Relaxed crystal structures

BiI (C2/m), relaxed in rev-vdW-DF2:
{"group": "C2/m", "cell": {"a": 14.711, "b": 4.397, "c": 10.591, "beta": 108.7}, "sites": [["Bi", "4i", 0.1757, 0, 0.4866], ["Bi", "4i", 0.2027, 0, 0.7874], ["I", "4i", 0.1372, 0, 0.1169], ["I", "4i", 0.4568, 0, 0.2765]]}

BiSBr (Pnma), relaxed in rev-vdW-DF2:
{"group": "Pnma", "cell": {"a": 8.224, "b": 4.07, "c": 9.839}, "sites": [["Bi", "4c", 0.1393, 0.25, 0.132], ["S", "4c", 0.8328, 0.25, 0.0532], ["Br", "4c", 0.5113, 0.25, 0.827]]}

BiSI (P4/nmm), relaxed in rev-vdW-DF2:
{"group": "P4/nmm", "origin": 2, "cell": {"a": 4.028, "c": 12.212}, "sites": [["Bi", "2c", 0.25, 0.25, 0.1479], ["S", "2c", 0.25, 0.25, 0.8873], ["I", "2c", 0.25, 0.25, 0.3795]]}

BiSI (C2/m), relaxed in rev-vdW-DF2:
{"group": "C2/m", "cell": {"a": 12.64, "b": 4.125, "c": 10.433, "beta": 136.32}, "sites": [["Bi", "4i", 0.3914, 0, 0.2327], ["S", "4i", 0.0944, 0, 0.9275], ["I", "4i", 0.7815, 0, 0.3636]]}

Bi2S2IBr (Pmc21), relaxed in rev-vdW-DF2:
{"group": "Pmc2_1", "cell": {"a": 4.127, "b": 10.054, "c": 8.426}, "sites": [["Bi", "2a", 0, 0.8686, 0.1364], ["Bi", "2b", 0.5, 0.6124, 0.8656], ["S", "2a", 0, 0.7925, 0.8371], ["S", "2b", 0.5, 0.6889, 0.1639], ["I", "2b", 0.5, 0.083, 0.9905], ["Br", "2a", 0, 0.4233, 0.0098]]}

BiSI (Pnma), relaxed in rev-vdW-DF2:
{"group": "Pnma", "cell": {"a": 7.672, "b": 4.092, "c": 12.843}, "sites": [["Bi", "4c", 0.9537, 0.25, 0.1303], ["S", "4c", 0.8367, 0.25, 0.9374], ["I", "4c", 0.3741, 0.25, 0.8469]]}

BiSBr (Pnma), relaxed in rev-vdW-DF2:
{"group": "Pnma", "cell": {"a": 6.695, "b": 3.979, "c": 13.504}, "sites": [["Bi", "4c", 1.008, 0.25, 0.1254], ["S", "4c", 0.7809, 0.25, 0.9647], ["Br", "4c", 0.3201, 0.25, 0.8127]]}

BiSI (Pnma), relaxed in rev-vdW-DF2:
{"group": "Pnma", "cell": {"a": 7.476, "b": 4.095, "c": 13.323}, "sites": [["Bi", "4c", -0.0272, 0.25, 0.1269], ["S", "4c", 0.8222, 0.25, 0.9475], ["I", "4c", 0.359, 0.25, 0.8334]]}

BiSI (C2/m), relaxed in r2SCAN+D3:
{"group": "C2/m", "cell": {"a": 12.686, "b": 4.132, "c": 10.427, "beta": 136.12}, "sites": [["Bi", "4i", 0.3857, 0, 0.2296], ["S", "4i", 0.0964, 0, 0.9254], ["I", "4i", 0.7811, 0, 0.3617]]}

ZrRhBi (F-43m), relaxed in rev-vdW-DF2:
{"group": "F-43m", "cell": {"a": 6.407}, "sites": [["Zr", "4a", 0, 0, 0], ["Bi", "4b", 0.5, 0.5, 0.5], ["Rh", "4c", 0.25, 0.25, 0.25]]}
